Relaxed structures from a DFT study of an O vacancy near the interface of amorphous Al2O3 on amorphous InGaZn4O7

They can include metastable forms and reference structures, such as a clean host or a free molecule. Learned potentials proposed many of the starting structures, and made any amorphous part.

A periodic cell (Al104Ga22In22O309Zn88, charge +1, net moment 1 μB), relaxed in HSE06:
545
Lattice="11 11 0 -11 11 0 0 0 25.5228" pbc="T T T"
Zn 3.573 4.405 0.04
Al 3.634 12.337 0.029
Al -7.362 12.361 0.035
Zn 3.577 15.375 0.059
O -2.394 18.751 0.108
Zn 0.592 1.374 0.242
O -2.437 7.757 0.163
Zn 0.56 12.33 0.186
O -5.471 14.914 0.164
O 5.527 14.893 0.168
Al -0.309 4.595 0.337
Zn 5.078 8.603 0.313
Al -0.3 15.582 0.32
Zn 2.247 17.95 0.317
Zn 2.222 6.987 0.372
Zn -0.483 7.914 0.428
Zn -5.887 8.612 0.373
O 7.124 9.754 0.492
Ga -4.356 11.484 0.516
Ga 6.671 11.499 0.484
O -4.002 9.715 0.569
In -3.42 16.811 0.642
Zn -0.473 18.876 0.583
In -3.42 5.822 0.67
O -7.783 8.801 0.771
O 3.209 8.846 0.755
O 3.005 5.626 1.419
O -4.979 7.188 1.427
O 6.016 7.22 1.372
Zn -2.371 13.276 1.426
Zn 8.636 13.291 1.434
O 2.998 16.617 1.415
O -7.025 12.869 1.692
O 3.966 12.86 1.683
O -0.551 12.549 1.823
O -0.552 1.556 1.85
O -3.217 3.975 2.066
O -0.12 4.483 2.119
O 0.883 7.606 2.086
In -3.242 8.447 2.11
In 7.761 8.456 2.06
O -4.126 12.355 2.112
O 6.877 12.357 2.09
O -3.215 14.962 2.054
O -0.114 15.48 2.097
O 0.872 18.584 2.125
In -5.267 14.198 2.265
In 5.731 14.196 2.266
Zn 4.48 6.533 2.365
Zn 4.463 17.521 2.383
O -2.329 6.583 2.541
O -2.371 17.566 2.481
Zn 1.377 5.703 2.576
Zn -8.618 8.898 2.628
Zn 2.382 8.91 2.609
Zn 1.379 16.69 2.581
Zn -0.261 10.892 2.805
Zn 10.763 10.885 2.814
O -1.454 9.358 2.939
O -1.441 20.345 2.916
O -9.291 10.685 2.982
O 1.694 10.689 3.02
Ga -7.932 11.961 3.048
Ga 3.063 11.964 3.044
Zn 0.343 13.794 3.15
Zn 0.349 2.8 3.171
O -6.111 15.886 3.296
O 4.875 15.872 3.306
Zn -0.495 7.699 3.537
In -2.049 4.827 3.641
O -7.198 7.909 3.627
O 3.809 7.917 3.61
O -4.036 9.576 3.63
O 6.967 9.577 3.588
In -2.055 15.832 3.62
Zn -0.476 18.726 3.601
O 2.195 2.452 3.793
O -6.585 11.018 3.844
O 4.412 11.019 3.835
Zn 6.312 11.647 3.846
O 2.19 13.455 3.786
Zn -4.685 11.645 3.864
O 1.975 5.465 4.445
Zn -5.703 8.94 4.448
Zn 5.305 8.944 4.427
O 5.559 13.543 4.356
O -5.451 13.552 4.362
O 1.973 16.462 4.449
In 3.458 3.863 4.629
Ga -2.357 10.003 4.586
Ga 8.637 10.001 4.558
In 3.447 14.856 4.641
O -0.781 3.397 4.694
O -0.785 14.399 4.672
Zn -5.24 5.716 4.836
O 10.273 11.146 4.781
O -0.727 11.155 4.784
Zn -5.238 16.724 4.83
O 0.931 8.376 4.861
O 0.933 19.375 4.902
O -1.023 6.299 5.016
O -1.026 17.291 4.99
Zn 2.622 7.32 5.074
Zn 2.618 18.313 5.093
Zn 0.996 10.313 5.247
O -3.413 5.022 5.28
Zn -10.045 10.303 5.344
O 7.673 11.409 5.335
O -3.409 16.03 5.272
O -3.327 11.414 5.359
O -4.654 7.368 5.564
O 6.348 7.376 5.554
In 0.402 4.834 5.739
Zn -6.736 11.478 5.727
Zn 4.263 11.47 5.722
In 0.393 15.825 5.73
O -2.056 19.605 5.715
O -2.07 8.615 5.761
Ga -2.878 6.86 5.906
Zn -1.582 12.538 5.936
Zn 9.421 12.538 5.929
Ga -2.88 17.864 5.894
O -6.349 15.648 6.082
O 4.648 15.636 6.087
O -5.92 9.742 6.204
O 5.099 9.745 6.184
O -8.582 11.236 6.222
O 2.414 11.231 6.207
In -4.548 14.227 6.184
In 6.451 14.219 6.184
In -0.259 7.926 6.591
In -0.278 18.915 6.631
O 1.819 3.597 6.683
O 1.811 14.587 6.677
O 3.249 7.737 6.849
Zn -4.37 10.804 6.917
Zn 6.638 10.811 6.904
O 3.252 18.733 6.861
Zn 1.533 1.68 7.046
O -5.621 12.461 7.024
O 5.375 12.458 7.018
Zn 1.523 12.665 7.04
O 8.186 13.441 7.141
O -2.809 13.462 7.141
Zn -5.659 8.136 7.244
Zn 5.331 8.144 7.232
O 0.567 6.163 7.423
O 0.567 17.147 7.422
O 0.724 20.503 7.442
O 0.729 9.488 7.453
Zn -8.203 9.593 7.451
Zn 2.77 9.592 7.451
O -0.292 1.479 7.592
O -0.297 12.475 7.596
O -2.259 6.912 7.725
O -2.231 17.942 7.709
Zn 4.69 5.126 7.97
Zn 4.692 16.113 7.977
Zn 2.332 6.794 8.239
O -4.74 15.049 8.19
O 6.263 15.041 8.19
Zn 2.338 17.783 8.242
O -4.235 9.637 8.448
O 6.768 9.651 8.441
Zn -1.297 2.861 8.545
Ga 1.978 3.847 8.539
O -5.394 6.752 8.543
O 5.614 6.764 8.533
Zn -1.295 13.862 8.549
Ga 1.974 14.837 8.532
Zn 0.037 10.833 8.646
Zn -6.758 12.193 8.583
Zn 4.24 12.186 8.576
Zn 0.045 21.845 8.653
Zn -3.684 5.63 8.837
Zn -4.003 13.373 8.804
Zn 6.996 13.364 8.805
Zn -3.689 16.631 8.846
O -7.156 10.31 8.934
O 3.84 10.304 8.922
O -8.435 13.132 8.906
O 2.563 13.124 8.901
Zn -0.744 5.724 8.964
Zn -0.738 16.715 8.971
O 3.127 5.133 9.121
In -2.664 8.514 9.14
In 8.327 8.525 9.146
O 3.123 16.122 9.12
O -2.205 4.469 9.343
O -2.206 15.476 9.343
O 0.404 4.019 9.43
O 0.405 15.009 9.434
O -1.494 10.13 9.699
O 9.516 10.129 9.697
O 2.35 7.75 9.855
O -5.309 12.411 9.937
O 5.686 12.405 9.936
O 2.351 18.753 9.851
Zn -5.293 10.243 10.094
Zn 5.703 10.244 10.087
O -2.435 13.048 10.08
O 8.564 13.044 10.079
O -0.545 7.132 10.275
O -9.822 10.967 10.258
O 1.173 10.967 10.252
O -0.538 18.125 10.275
O -3.455 7.094 10.416
Zn -5.462 7.278 10.404
Zn 5.533 7.279 10.399
O -3.454 18.091 10.409
In -8.145 9.617 10.697
In 2.85 9.618 10.691
Ga -2.432 11.376 10.825
Ga 8.572 11.373 10.823
In -8.852 12.694 10.985
In 2.142 12.693 10.981
Ga -2.574 3.68 11.108
Ga 1.094 7.268 11.072
Ga -2.571 14.68 11.113
Ga 1.1 18.266 11.07
Zn 3.472 5.105 11.237
O -6.233 8.843 11.245
O 4.763 8.845 11.238
Zn 3.48 16.104 11.234
Zn 0.407 4.403 11.394
Zn -0.212 9.973 11.401
O -3.821 10.393 11.376
O 7.188 10.372 11.357
Ga -5.593 13.473 11.399
Ga 5.404 13.471 11.396
O -4.389 14.893 11.363
O 6.608 14.891 11.363
Zn 0.416 15.401 11.399
Zn -0.208 20.973 11.405
O -7.293 14.183 11.508
O 3.704 14.182 11.506
Zn -2.012 6.962 11.734
Zn -2.01 17.954 11.728
O -1.403 4.936 11.847
O -7.518 11.318 11.826
O 3.475 11.318 11.824
O -1.394 15.932 11.849
O 4.948 6.145 11.944
O -6.05 6.145 11.951
O 1.709 5.773 12.056
O 1.201 8.818 12.051
O 1.719 16.774 12.058
O 1.206 19.814 12.051
O 0.728 2.656 12.159
O -1.204 11.429 12.173
O 9.792 11.425 12.176
O 0.733 13.656 12.168
O -1.593 8.655 12.66
O -1.587 19.646 12.654
Zn -4.527 5.297 12.783
Zn -4.535 16.294 12.784
O -2.538 2.636 12.893
O -2.536 13.638 12.898
Zn -6.259 7.855 12.983
Zn 4.722 7.852 12.975
Zn -3.249 9.592 13.034
Zn 7.752 9.581 13.022
Ga -0.811 1.974 13.124
O -5.371 12.635 13.139
O 5.625 12.633 13.136
Ga -0.81 12.972 13.128
Al -6.883 11.541 13.425
Al 4.108 11.54 13.423
O -3.003 6.238 13.622
O -3.003 17.233 13.61
Zn 0.026 8.588 13.699
Zn 0.029 19.576 13.696
Zn -1.335 5.288 13.799
Zn -1.334 16.285 13.801
O 3.005 7.537 13.891
O 3.019 18.542 13.892
Al 2.004 6.075 14.04
Al 2.023 17.079 14.034
Zn 1.563 2.698 14.149
O -4.658 8.33 14.118
O 6.337 8.33 14.092
Ga -3.885 13.42 14.119
Ga 7.112 13.422 14.112
Zn -6.696 14.256 14.087
Zn 4.306 14.257 14.082
O 2.722 4.434 14.239
O 0.223 6.677 14.239
Zn 1.563 13.699 14.158
O 2.729 15.439 14.249
O 0.242 17.668 14.248
O -6.77 9.994 14.345
O 4.218 9.989 14.339
O -7.818 12.664 14.294
O 3.183 12.669 14.295
O 6.179 15.067 14.345
O 0.19 1.256 14.431
O -0.457 3.744 14.396
O 0.187 12.258 14.439
O -0.458 14.744 14.405
O -4.819 15.063 14.35
O -3.789 10.644 14.621
O 7.208 10.639 14.605
O 1.239 20.634 14.847
Al -8.141 8.933 14.947
O 1.236 9.639 14.86
Al -3.431 7.317 14.98
Al 2.851 8.924 14.954
Al -3.448 18.31 14.963
Al 5.785 9.76 15.236
Al -5.21 9.764 15.261
Al -10.637 11.006 15.561
Al 0.365 11.013 15.577
O -3.202 12.893 15.777
O 7.791 12.889 15.769
O -1.991 18.834 15.838
O -1.963 7.831 15.853
O 4.332 5.683 16.016
O 1.812 6.008 16
O -1.29 10.429 15.974
O 9.706 10.429 15.957
Al -2.878 11.185 15.992
Al 8.117 11.182 15.976
O 4.351 16.696 16.032
O 1.852 17.029 16.015
Al -0.244 3.787 16.112
Al 0.178 6.713 16.061
Al -0.239 14.78 16.119
Al -5.115 15.774 16.063
Al 5.891 15.776 16.06
Al 0.215 17.706 16.066
Al 2.953 4.434 16.152
O -4.173 6.372 16.248
O -6.421 14.24 16.172
O 4.583 14.249 16.172
Al 2.972 15.439 16.159
O -4.215 17.376 16.216
O 1.487 3.257 16.267
O 1.492 14.273 16.278
O 5.32 11.168 16.547
O -0.913 5.426 16.59
O -7.822 8.433 16.598
O 3.172 8.409 16.598
O -5.679 11.162 16.566
O -0.882 16.431 16.596
O -4.645 8.903 16.71
O 6.33 8.894 16.688
Al -1.28 19.961 16.945
O -3.618 4.155 16.983
Al -1.274 8.969 16.974
O -3.609 15.165 17
O 0.321 8.188 17.079
O -10.101 11.53 17.072
O 0.888 11.567 17.079
Al -6.178 12.777 17.121
Al 4.835 12.783 17.114
O 0.319 19.195 17.059
O -1.156 2.881 17.243
O -1.166 13.913 17.268
Al 3.492 6.492 17.4
Al 3.479 17.499 17.411
Al 1.606 1.996 17.529
Al -2.482 5.386 17.529
Al 1.612 13.018 17.547
Al -3.053 13.534 17.529
Al 7.962 13.544 17.517
Al -2.429 16.354 17.548
O -3.274 11.021 17.737
O 7.717 11.001 17.72
Al 6.411 7.446 17.772
Al -4.599 7.463 17.804
Al 1.91 8.643 17.835
Al 1.907 19.666 17.811
O 3.059 4.726 17.938
Al 6.06 10.229 17.95
O 3.279 12.542 17.948
O 3.061 15.735 17.948
Al -4.93 10.249 17.983
O -7.733 12.517 17.953
O -4.846 13.332 18.212
O 6.167 13.329 18.214
O -6.009 6.584 18.448
O 5.01 6.566 18.433
O -3.217 17.596 18.542
O -3.244 6.601 18.581
O 2.409 7.19 18.63
O 2.374 18.213 18.633
O -1.523 20.443 18.643
O -1.523 9.438 18.672
O 2.195 10.033 18.834
O 1.083 2.933 18.925
O -8.832 10.017 18.871
O 1.087 13.951 18.948
Al -0.809 3.087 19.092
O -1.852 4.575 19.088
O -5.026 8.828 19.087
O 5.997 8.818 19.073
O -2.22 12.911 19.097
O 8.798 12.887 19.079
Al -0.814 14.088 19.119
O -1.81 15.621 19.132
Al -2.069 11.145 19.241
Al 8.92 11.134 19.198
Al 3.308 11.332 19.237
O -5.943 11.124 19.334
O 5.068 11.113 19.299
Al -7.705 11.326 19.265
Al 2.495 4.178 19.483
Al 2.508 15.191 19.5
Al -5.276 14.093 19.721
Al 5.739 14.102 19.718
O -4.566 15.696 20.044
O -4.563 4.696 20.058
O 1.13 5.286 20.075
Al -2.825 5.63 20.148
Al -5.823 5.936 20.077
Al 5.166 5.931 20.067
Al -0.996 8.505 20.059
O -7.07 14.105 20.108
O 3.948 14.111 20.118
O 1.121 16.294 20.087
Al -2.874 16.644 20.131
Al -1.073 19.578 20.091
O 0.73 8.408 20.154
O 0.643 19.39 20.23
Al 2.023 6.952 20.334
O 10.626 11.182 20.335
O -0.33 11.251 20.267
Al 2.005 17.952 20.342
Al 1.174 10.143 20.424
O -1.668 6.997 20.46
Al -9.834 10.105 20.459
O 7.761 10.793 20.544
O -1.866 18.152 20.545
O 3.559 5.574 20.64
Al -5.979 8.646 20.567
Al 5.056 8.636 20.561
O -3.254 10.81 20.558
O 3.556 16.581 20.638
Al 6.085 11.332 20.797
O -8.589 11.395 20.812
O 2.452 11.409 20.787
O -0.465 3.021 20.931
Al -4.91 11.339 20.859
O -7.719 8.347 20.977
O 3.33 8.33 20.973
O -0.481 14.021 20.963
O 5.915 13.047 21.134
O -5.108 13.064 21.145
O 5.859 7.141 21.181
O -5.174 7.161 21.195
Al 0.566 4.355 21.426
Al 0.571 15.342 21.429
O -1.478 9.186 21.64
O 5.33 9.988 21.649
Al -0.252 1.437 21.68
O -5.72 9.984 21.662
Al -0.254 12.413 21.675
Al -6.75 13.632 21.848
Al 4.276 13.627 21.849
O 2.182 3.754 22.047
O -2.633 5.556 22.02
O -2.597 16.432 22.001
O 1.838 6.64 22.135
O 2.185 14.766 22.051
O 1.84 17.632 22.145
Al -1.974 7.303 22.181
Al -2.597 10.474 22.219
Al 8.423 10.579 22.193
Al -2.006 18.101 22.274
O 0.953 10.075 22.362
O 0.921 21.047 22.406
Al 3.279 5.332 22.506
O -1.764 12.118 22.532
O 9.226 12.186 22.529
Al 3.282 16.337 22.511
Al -8.653 11.323 22.604
Al 2.36 11.314 22.577
Al -8.03 8.074 22.747
Al 2.982 8.064 22.738
O -7.048 12.15 22.772
O 3.977 12.141 22.765
O -6.287 15.08 22.815
O 4.715 15.084 22.815
O 1.062 1.611 22.94
O 1.08 12.614 22.924
O -0.22 4.813 22.959
O -3.373 7.944 22.993
O 7.656 7.918 22.965
O -4.165 11.301 22.992
O 6.887 11.305 23.037
O -0.221 15.831 22.955
Al -5.032 7.227 23.08
Al 5.974 7.209 23.065
O -6.801 6.836 23.174
O 4.217 6.823 23.162
O -0.548 18.532 23.159
Al -2.049 4.604 23.343
O -0.565 7.492 23.264
Al -2.032 15.475 23.341
Al -0.382 9.306 23.367
Al -5.928 10.559 23.387
Al 5.088 10.564 23.373
O -3.458 14.333 23.412
O 7.542 14.404 23.405
O -7.747 9.849 23.495
O 3.278 9.838 23.47
Al -0.237 20.264 23.535
Al 0.821 6.361 23.649
Al -3.104 12.617 23.565
Al 7.893 12.698 23.563
Al 0.816 17.346 23.635
O 9.076 9.851 23.693
Al 1.649 3.275 23.776
Al 1.667 14.253 23.77
O -2.034 9.942 23.888
Al -4.958 15.21 23.995
Al 6.035 15.239 24.006
O 2.276 5.094 24.081
O -5.249 8.866 24.085
O 5.791 8.857 24.062
O 2.279 16.098 24.096
O -4.468 5.897 24.214
O 1.942 7.87 24.208
O -4.433 16.869 24.172
O 1.887 18.905 24.195
Al -3.298 8.885 24.546
Al 7.748 8.885 24.497
O -7.978 13.747 24.763
O 3.039 13.733 24.753
Al -8.844 9.581 25.048
Al 2.123 9.57 24.986
O 0.402 3.175 25.102
O -1.921 4.748 25.122
O 0.303 9.538 25.074
O -5.944 11.416 25.077
O 5.066 11.396 25.076
O 0.403 14.161 25.077
O -1.917 15.709 25.106
O 0.322 20.527 25.213
O -2.975 12.442 25.284
O 8.056 12.477 25.271
O 0.344 6.161 25.414
O 0.324 17.168 25.392
O -8.808 11.334 25.49
O 2.184 11.322 25.464
